Relaxed surfaces of SiSeGa2 (Pna21)

Miller indices refer to the conventional cell with roughly a = 7.0 Å, b = 8.1 Å, c = 6.6 Å. A slab's termination, or an adsorbate's site, needn't be the most stable one. Unless it was free, the lattice is the bulk crystal's, which may come from another functional.

A (110) slab (16 Ga, 8 Se and 8 Si atoms), relaxed in r2SCAN with the first 14 atoms held:
32
Lattice="6.6312 0 0 0 10.622 0 0 0 23.6357" pbc="T T F"
Ga 2.392 4.875 9.691
Si 0.001 5.017 9.694
Si 3.317 2.703 10.052
Ga 5.707 2.845 10.055
Ga 2.392 8.852 10.854
Si 0.001 8.836 10.995
Ga 5.893 6.592 11.31
Se 3.325 6.54 11.405
Ga 2.577 2.084 12.231
Se 0.01 1.983 12.27
Se 3.325 10.322 12.737
Ga 5.893 10.222 12.776
Se 0.01 5.765 13.603
Ga 2.577 5.713 13.697
Se 6.547 8.077 6.904
Se 3.241 5.742 7.347
Ga 2.229 7.914 7.614
Ga 5.564 6.134 7.956
Se 6.553 1.25 8.232
Si 3.348 9.617 8.727
Ga 2.246 1.079 8.774
Ga 5.753 9.616 8.932
Si 3.325 3.475 13.988
Ga 5.7 3.46 14.382
Ga 5.336 7.588 14.938
Si 0.017 9.567 14.965
Ga 2.417 9.295 15.092
Si 3.167 7.077 15.568
Ga 2.071 2.41 15.716
Ga 5.677 0.789 16.104
Si 6.562 2.939 16.546
Se 3.29 0.453 16.601

A (100) slab (16 Ga, 8 Se and 8 Si atoms), relaxed in r2SCAN:
32
Lattice="6.6312 0 0 0 8.0074 0 0 0 25.6597" pbc="T T F"
Si 3.181 1.053 6.557
Se 3.342 4.99 6.981
Ga 5.331 0.881 7.437
Ga 5.604 5.142 7.647
Ga 2.547 7.205 7.974
Ga 2.735 2.79 8.149
Se 0.019 2.987 8.157
Si 0.115 7.119 8.205
Si 3.341 2.981 10.448
Ga 5.941 6.889 10.489
Se 3.377 6.994 10.481
Ga 5.728 3.091 10.595
Ga 2.442 4.883 11.574
Se 0.064 0.998 11.674
Ga 2.64 1.09 11.699
Si 0.049 4.978 11.705
Si 3.364 0.974 13.955
Se 3.379 5.001 13.986
Ga 5.956 5.094 13.96
Ga 5.757 0.88 14.086
Ga 2.413 7.094 15.065
Ga 2.625 2.885 15.171
Se 0.061 2.99 15.178
Si 0.025 6.984 15.212
Si 3.431 3.115 17.454
Ga 6.05 6.794 17.511
Se 3.335 6.991 17.503
Ga 5.862 3.201 17.686
Ga 2.289 1.139 18.012
Ga 2.015 4.885 18.223
Se 0.026 0.986 18.678
Si 6.497 5.057 19.103

A (110) slab (32 Ga, 16 Se and 16 Si atoms), relaxed in r2SCAN with the first 24 atoms held:
64
Lattice="10.622 0 0 0 13.2624 0 0 0 24.501" pbc="T T F"
Ga 8.852 4.239 10.854
Ga 8.852 10.871 10.854
Si 8.836 6.63 10.995
Si 8.836 13.261 10.995
Ga 6.592 0.739 11.31
Ga 6.592 7.37 11.31
Se 6.54 3.306 11.405
Se 6.54 9.937 11.405
Ga 2.084 4.054 12.231
Ga 2.084 10.685 12.231
Se 1.983 6.621 12.27
Se 1.983 13.253 12.27
Se 10.322 3.306 12.737
Se 10.322 9.937 12.737
Ga 10.222 0.739 12.776
Ga 10.222 7.37 12.776
Se 5.765 6.621 13.603
Se 5.765 13.253 13.603
Ga 5.713 4.054 13.697
Ga 5.713 10.685 13.697
Si 3.47 3.314 14.012
Si 3.47 9.945 14.012
Ga 3.454 0.924 14.153
Ga 3.454 7.555 14.153
Se 8.178 13.253 6.905
Se 5.888 9.859 7.435
Ga 7.961 10.982 7.627
Se 7.09 3.446 7.806
Ga 6.411 1.136 8.113
Ga 6.849 7.521 8.119
Se 1.249 0.044 8.224
Se 1.035 6.689 8.194
Ga 0.829 4.339 8.629
Si 9.314 3.178 8.73
Si 9.667 9.913 8.771
Ga 1.145 10.972 8.812
Ga 9.626 0.808 8.897
Ga 9.366 7.55 8.872
Si 5.026 6.704 9.547
Ga 5.004 10.839 9.599
Si 4.972 0.016 9.655
Ga 4.913 4.348 9.765
Si 2.644 3.362 9.935
Ga 2.752 7.514 9.946
Ga 2.76 0.959 10.012
Si 2.824 9.93 10.029
Ga 9.564 4.32 14.983
Si 9.523 6.72 14.973
Si 9.698 13.181 14.995
Ga 7.571 0.909 15.077
Ga 9.343 10.784 15.057
Si 7.377 3.285 15.245
Ga 7.408 7.815 15.393
Si 7.099 10.189 15.592
Ga 2.431 4.62 15.719
Ga 2.403 11.177 15.739
Ga 0.875 0.992 16.126
Ga 0.791 7.589 16.104
Si 3.03 0.097 16.391
Si 2.976 6.783 16.402
Se 0.491 3.377 16.643
Se 0.461 9.973 16.647
Ga 6.885 4.874 16.853
Se 6.657 6.897 17.685

A (010) slab (16 Ga, 8 Se and 8 Si atoms), relaxed in r2SCAN:
32
Lattice="6.6312 0 0 0 6.9791 0 0 0 28.1847" pbc="T T F"
Si 6.537 0.42 6.671
Se 3.391 2.861 7.133
Ga 2.049 0.871 7.54
Ga 5.822 2.49 7.556
Ga 5.948 6.361 8.776
Si 0.042 4.095 9.084
Se 3.354 6.363 9.06
Ga 2.435 3.962 9.195
Ga 5.749 2.958 10.99
Se 0.035 0.547 11.05
Si 3.355 2.86 11.099
Ga 2.592 0.609 11.229
Ga 2.613 4.095 12.988
Se 0.05 4.069 13.079
Si 3.357 6.348 13.119
Ga 5.75 6.461 13.179
Ga 2.435 0.518 15.006
Si 0.041 0.631 15.066
Se 3.366 2.91 15.106
Ga 5.929 2.884 15.197
Ga 5.907 6.37 16.955
Si 0.04 4.119 17.086
Se 3.35 6.432 17.135
Ga 2.433 4.021 17.195
Ga 5.75 3.017 18.99
Se 0.038 0.616 19.125
Si 3.358 2.884 19.101
Ga 2.632 0.619 19.408
Ga 2.507 4.489 20.628
Ga 5.365 6.108 20.645
Se 0.075 4.118 21.051
Si 3.221 6.559 21.514

A (210) slab (32 Ga, 16 Se and 16 Si atoms), relaxed in r2SCAN with the first 24 atoms held:
64
Lattice="6.6312 0 0 0 17.4695 0 0 0 26.2833" pbc="T T F"
Si 3.317 13.574 10.978
Ga 5.707 13.517 11.107
Se 0.01 15.887 11.278
Ga 2.577 15.809 11.353
Ga 5.893 2.916 11.832
Se 3.325 3.023 11.826
Se 0.01 5.341 12.067
Ga 2.577 5.449 12.061
Ga 5.893 10.025 12.541
Se 3.325 9.947 12.615
Ga 2.392 12.317 12.786
Si 0.001 12.26 12.915
Si 3.317 16.824 13.368
Ga 5.707 16.958 13.414
Ga 2.392 1.535 13.678
Si 0.001 1.669 13.724
Si 3.317 6.234 14.177
Ga 5.707 6.176 14.306
Se 0.01 8.546 14.477
Ga 2.577 8.468 14.551
Ga 5.893 13.045 15.031
Se 3.325 13.152 15.025
Se 0.01 15.47 15.266
Ga 2.577 15.577 15.26
Si 3.093 13.775 6.642
Si 6.468 16.607 7.005
Ga 5.175 14.671 7.286
Si 3.223 3.338 7.413
Ga 1.95 15.687 7.483
Se 6.608 5.72 8.108
Ga 5.364 3.561 8.361
Ga 2.379 5.256 8.473
Se 3.307 10.381 8.604
Se 6.577 12.724 8.846
Ga 2.635 12.861 8.797
Ga 5.594 10.564 9.247
Ga 5.798 17.34 9.172
Ga 2.323 2.143 9.291
Se 3.216 17.224 9.373
Si 6.589 2.065 9.725
Si 3.295 6.688 10.143
Ga 5.684 6.772 10.109
Ga 2.431 8.901 10.389
Si 0.033 8.92 10.541
Ga 5.895 2.549 15.783
Se 3.311 2.635 15.95
Ga 2.395 5.003 15.999
Si 0.006 4.81 16.097
Si 3.331 9.627 16.54
Ga 5.735 9.637 16.61
Ga 2.388 11.795 16.948
Si 6.629 11.822 16.976
Ga 2.238 0.834 17.241
Si 3.391 16.285 17.444
Ga 5.81 16.263 17.64
Ga 5.587 6.128 17.699
Se 6.59 1.245 17.795
Ga 2.297 8.017 17.87
Se 3.258 5.843 18.338
Se 6.587 8.15 18.557
Ga 5.703 13.2 18.661
Ga 2.05 14.864 18.794
Se 3.302 12.735 19.035
Si 6.525 15.165 19.669

A (120) slab (24 Ga, 12 Se and 12 Si atoms), relaxed in r2SCAN:
48
Lattice="6.6312 0 0 0 16.0919 0 0 0 22.2957" pbc="T T F"
Si 6.462 0.145 6.638
Si 6.548 12.059 6.629
Se 0.034 4.038 7.072
Se 0.034 8.006 7.085
Ga 2.064 11.973 7.502
Ga 1.964 16.07 7.538
Ga 2.36 8.078 7.658
Ga 6.039 14.111 7.74
Ga 2.295 4.118 7.752
Ga 5.831 10.23 8.017
Si 3.413 10.11 8.167
Se 3.345 14.134 8.162
Ga 6.105 1.855 8.3
Se 3.371 1.987 8.279
Si 3.458 6.069 8.324
Ga 5.872 6.052 8.442
Se 0.064 14.092 10.433
Se 0.091 10.075 10.499
Ga 2.67 10.123 10.467
Si 0.052 2.071 10.613
Ga 2.489 6.057 10.569
Ga 2.596 14.092 10.647
Si 0.089 6.091 10.669
Ga 2.452 1.994 10.75
Ga 5.768 0.075 11.546
Ga 5.912 4.069 11.649
Si 3.404 12.07 11.627
Ga 5.804 12.104 11.727
Si 3.367 16.09 11.682
Ga 5.986 8.038 11.829
Se 3.406 8.086 11.797
Se 3.379 4.069 11.863
Ga 2.556 12.109 13.853
Se 0.056 0.082 14.017
Ga 2.79 0.214 13.996
Si 0.142 12.092 13.972
Se 0.03 4.027 14.134
Si 0.097 8.051 14.129
Ga 2.515 7.931 14.279
Ga 5.61 14.043 14.544
Ga 2.723 4.05 14.556
Ga 5.675 10.083 14.638
Ga 5.28 2.091 14.758
Ga 5.38 6.187 14.794
Se 3.35 10.155 15.21
Se 3.35 14.122 15.223
Si 3.146 1.924 15.658
Si 3.232 6.102 15.667

A (320) slab (48 Ga, 24 Se and 24 Si atoms), relaxed in r2SCAN with the first 48 atoms held:
96
Lattice="6.6312 0 0 0 27.7831 0 0 0 26.0847" pbc="T T F"
Ga 5.893 21.561 10.943
Ga 2.392 23.867 10.922
Si 3.317 0.628 10.982
Ga 5.707 0.766 11.012
Ga 2.392 2.829 11.039
Si 3.317 7.554 10.993
Se 0.01 9.886 11.025
Se 3.325 14.524 11.039
Se 0.01 16.854 11.012
Ga 2.577 16.96 10.993
Se 3.325 21.493 11.025
Si 0.001 2.968 11.069
Ga 5.707 7.512 11.128
Ga 2.577 9.817 11.108
Ga 5.893 14.418 11.057
Si 0.001 23.824 11.058
Ga 2.392 6.513 12.934
Se 3.325 4.139 13.037
Ga 5.893 4.208 12.954
Si 3.317 11.057 12.993
Ga 5.707 11.196 13.023
Si 3.317 17.984 13.004
Se 0.01 20.315 13.037
Se 0.01 27.284 13.023
Ga 2.577 27.39 13.004
Si 0.001 6.471 13.069
Ga 2.392 13.259 13.05
Si 0.001 13.397 13.08
Ga 5.707 17.941 13.14
Ga 2.577 20.247 13.119
Ga 5.893 24.848 13.069
Se 3.325 24.954 13.05
Ga 2.392 16.943 14.945
Si 3.317 0.63 15.016
Se 0.01 2.962 15.048
Se 0.01 9.931 15.035
Ga 2.577 10.037 15.016
Se 3.325 14.569 15.048
Ga 5.893 14.638 14.965
Si 3.317 21.487 15.004
Ga 5.707 21.626 15.035
Ga 2.577 2.893 15.131
Ga 5.893 7.494 15.08
Se 3.325 7.6 15.061
Si 0.001 16.901 15.08
Ga 2.392 23.689 15.062
Si 0.001 23.827 15.092
Ga 5.707 0.588 15.151
Si 3.211 14.291 6.655
Se 3.266 21.45 6.935
Se 6.56 23.792 6.929
Se 6.619 16.792 6.995
Ga 2.387 16.363 7.418
Ga 5.372 14.693 7.476
Ga 5.607 21.668 7.615
Ga 2.243 23.526 7.586
Se 6.545 6.437 8.846
Ga 2.5 13.417 8.796
Se 3.238 4.036 8.863
Si 3.313 17.949 8.916
Ga 5.703 17.978 8.946
Se 6.557 27.311 8.925
Se 3.285 10.964 8.959
Si 0.079 13.437 8.977
Ga 2.414 20.158 9.029
Si 3.354 25.012 8.985
Si 0.01 20.188 9.093
Ga 5.759 24.966 9.169
Ga 2.252 27.052 9.422
Ga 5.56 4.337 9.524
Ga 2.232 6.14 9.505
Ga 5.552 11.467 9.458
Ga 2.225 20.049 16.497
Ga 2.048 27.062 16.502
Ga 5.686 25.44 16.568
Ga 5.297 4.504 16.739
Si 3.265 11.097 17.028
Se 6.574 20.373 17.037
Se 3.291 24.964 16.972
Si 0.004 6.428 17.101
Se 6.519 13.451 17.094
Se 3.248 17.975 17.116
Si 3.132 3.857 17.241
Ga 2.405 6.141 17.161
Ga 5.952 17.866 17.164
Ga 2.468 13.338 17.329
Si 6.51 27.518 17.282
Ga 5.637 11.052 17.432
Ga 2.053 9.699 18.509
Ga 5.652 8.036 18.564
Ga 5.264 15.187 18.77
Ga 1.85 16.223 18.874
Se 3.268 7.586 18.981
Si 6.537 10.049 19.409
Si 3.152 14.342 19.377
Si 6.4 17.191 19.404

A (110) slab (32 Ga, 16 Se and 16 Si atoms), relaxed in r2SCAN:
64
Lattice="6.6312 0 0 0 21.2439 0 0 0 25.0071" pbc="T T F"
Se 0.02 18.69 7.017
Se 3.354 16.422 7.433
Ga 2.332 18.591 7.741
Ga 5.694 16.741 8.062
Se 0.01 1.224 8.286
Se 0.044 11.783 8.329
Si 3.288 9.282 8.411
Ga 2.448 11.436 8.773
Ga 2.322 1.172 8.906
Si 3.435 20.311 8.852
Ga 5.843 20.271 9.006
Ga 5.43 9.787 9.245
Si 6.551 5.149 9.259
Ga 2.498 15.472 9.681
Si 0.094 15.529 9.773
Ga 5.833 2.995 10.01
Si 3.385 13.273 9.966
Ga 5.774 13.325 9.988
Si 3.41 2.873 10.056
Ga 2.082 4.862 10.089
Ga 2.414 8.815 10.614
Si 0.034 8.753 10.979
Ga 2.485 19.533 10.962
Ga 5.891 6.474 11.137
Si 0.09 19.477 11.073
Ga 6.005 17.225 11.341
Se 3.426 17.175 11.403
Se 3.311 6.57 11.458
Ga 2.599 2.175 12.227
Se 0.101 12.55 12.235
Ga 2.688 12.624 12.179
Se 0.042 2.028 12.296
Se 3.357 10.277 12.711
Ga 5.914 10.131 12.78
Ga 6.004 20.925 12.828
Se 3.417 20.999 12.772
Se 6.626 5.736 13.549
Se 0.11 16.374 13.604
Ga 2.689 16.324 13.666
Ga 2.575 5.831 13.87
Si 3.405 14.073 13.934
Si 3.35 3.553 14.028
Ga 5.801 14.017 14.045
Ga 5.73 3.49 14.393
Ga 5.398 7.443 14.918
Ga 2.518 9.311 14.997
Si 0.094 9.433 14.951
Ga 2.458 20.224 15.019
Si 0.069 20.277 15.041
Si 3.409 18.021 15.234
Ga 5.813 18.078 15.326
Si 3.236 7.157 15.748
Ga 2.114 2.518 15.762
Ga 2.528 13.278 16.001
Ga 5.637 11.134 16.101
Ga 5.763 0.87 16.234
Si 0.119 13.238 16.155
Si 6.603 3.023 16.596
Se 3.36 0.522 16.678
Se 3.325 11.082 16.721
Ga 2.378 16.809 16.945
Ga 5.647 14.959 17.266
Se 0.039 17.128 17.574
Se 3.336 14.86 17.99

A (210) slab (64 Ga, 32 Se and 32 Si atoms), relaxed in r2SCAN:
128
Lattice="6.6312 0 0 0 34.939 0 0 0 27.0921" pbc="T T F"
Si 3.167 31.184 6.594
Si 6.516 34.007 6.899
Si 3.265 3.381 7.309
Ga 5.255 32.051 7.256
Ga 2.007 33.102 7.377
Si 3.293 20.793 7.469
Se 0.019 5.757 8.064
Se 0.074 23.202 8.106
Ga 5.4 3.567 8.276
Ga 2.421 5.28 8.38
Ga 5.443 21.103 8.359
Ga 2.48 22.765 8.498
Se 3.341 10.389 8.577
Se 3.386 27.832 8.59
Se 0.018 12.687 8.84
Se 0.006 30.179 8.819
Ga 2.703 30.303 8.764
Ga 5.846 34.79 9.043
Ga 2.364 2.144 9.173
Ga 5.675 28.008 9.229
Se 3.267 34.719 9.241
Ga 5.68 10.509 9.271
Se 3.343 17.218 9.378
Ga 2.348 12.394 9.487
Ga 2.559 19.692 9.472
Si 6.63 2.055 9.605
Si 0.146 19.679 9.732
Ga 5.618 17.67 9.933
Si 3.364 6.656 10.09
Ga 5.753 6.704 10.119
Si 3.394 24.186 10.149
Ga 5.785 24.229 10.161
Ga 2.527 26.4 10.427
Ga 2.483 8.842 10.469
Si 0.129 26.388 10.544
Si 0.078 8.868 10.576
Si 3.365 31.085 10.925
Si 3.397 13.709 11.1
Ga 5.754 31.016 11.092
Ga 5.791 13.53 11.168
Ga 2.61 33.33 11.236
Se 0.051 33.371 11.17
Se 0.058 15.878 11.279
Ga 2.641 15.971 11.401
Ga 5.91 2.806 11.743
Se 3.353 3.003 11.709
Se 3.406 20.496 11.847
Ga 5.969 20.395 11.923
Se 0.079 5.284 12.022
Ga 2.651 5.385 12.003
Se 0.092 22.799 12.088
Ga 2.673 22.942 12.069
Se 3.405 9.971 12.62
Ga 5.988 10.03 12.573
Se 3.414 27.432 12.613
Ga 5.996 27.478 12.558
Ga 2.46 29.828 12.736
Ga 2.47 12.367 12.898
Si 0.069 29.733 12.887
Si 0.075 12.27 12.978
Si 3.398 34.283 13.28
Ga 5.798 34.338 13.319
Ga 2.448 1.517 13.51
Si 3.367 16.89 13.453
Si 0.051 1.604 13.639
Ga 5.763 16.976 13.582
Si 0.083 19.149 13.812
Ga 2.482 19.094 13.773
Si 3.39 6.224 14.114
Ga 5.786 6.126 14.194
Si 3.385 23.699 14.205
Ga 5.775 23.604 14.356
Se 0.09 8.522 14.472
Ga 2.673 8.463 14.519
Se 0.099 26 14.48
Ga 2.68 25.955 14.534
Ga 5.989 30.491 15.023
Se 3.407 30.633 15.004
Ga 5.967 13.108 15.089
Se 3.395 13.209 15.07
Se 0.09 32.936 15.245
Ga 2.653 33.037 15.169
Ga 2.594 15.687 15.35
Se 0.038 15.49 15.383
Ga 5.956 2.522 15.691
Se 3.374 2.615 15.814
Ga 2.476 4.963 15.924
Se 3.366 20.061 15.923
Ga 5.925 20.103 15.856
Si 0.082 4.785 15.992
Ga 2.438 22.416 16
Si 0.05 22.347 16.167
Si 3.394 9.625 16.517
Si 3.444 27.044 16.549
Ga 5.799 9.651 16.623
Ga 5.843 27.032 16.665
Si 0.079 29.246 16.943
Ga 2.469 29.203 16.931
Si 0.049 11.837 17.002
Ga 2.438 11.789 16.973
Ga 2.302 0.823 17.159
Si 3.462 33.753 17.361
Si 3.315 16.438 17.487
Ga 5.664 6.1 17.605
Ga 5.874 33.741 17.62
Se 0.028 1.275 17.714
Ga 2.365 7.984 17.822
Ga 5.68 16.349 17.919
Se 6.582 18.713 17.851
Ga 2.359 25.424 17.863
Ga 2.53 18.643 18.049
Se 3.334 5.806 18.253
Ga 6.019 23.129 18.328
Se 3.322 23.254 18.273
Se 0.026 8.104 18.515
Se 0.07 25.601 18.502
Ga 5.796 30.667 18.594
Ga 5.736 13.213 18.712
Ga 2.128 32.329 18.733
Ga 2.085 14.927 18.816
Se 3.334 12.736 19.028
Se 3.39 30.23 18.986
Si 6.609 32.639 19.623
Ga 5.322 20.33 19.715
Si 6.581 15.112 19.783
Ga 1.939 21.381 19.836
Si 3.201 19.425 20.193
Si 6.483 22.248 20.498
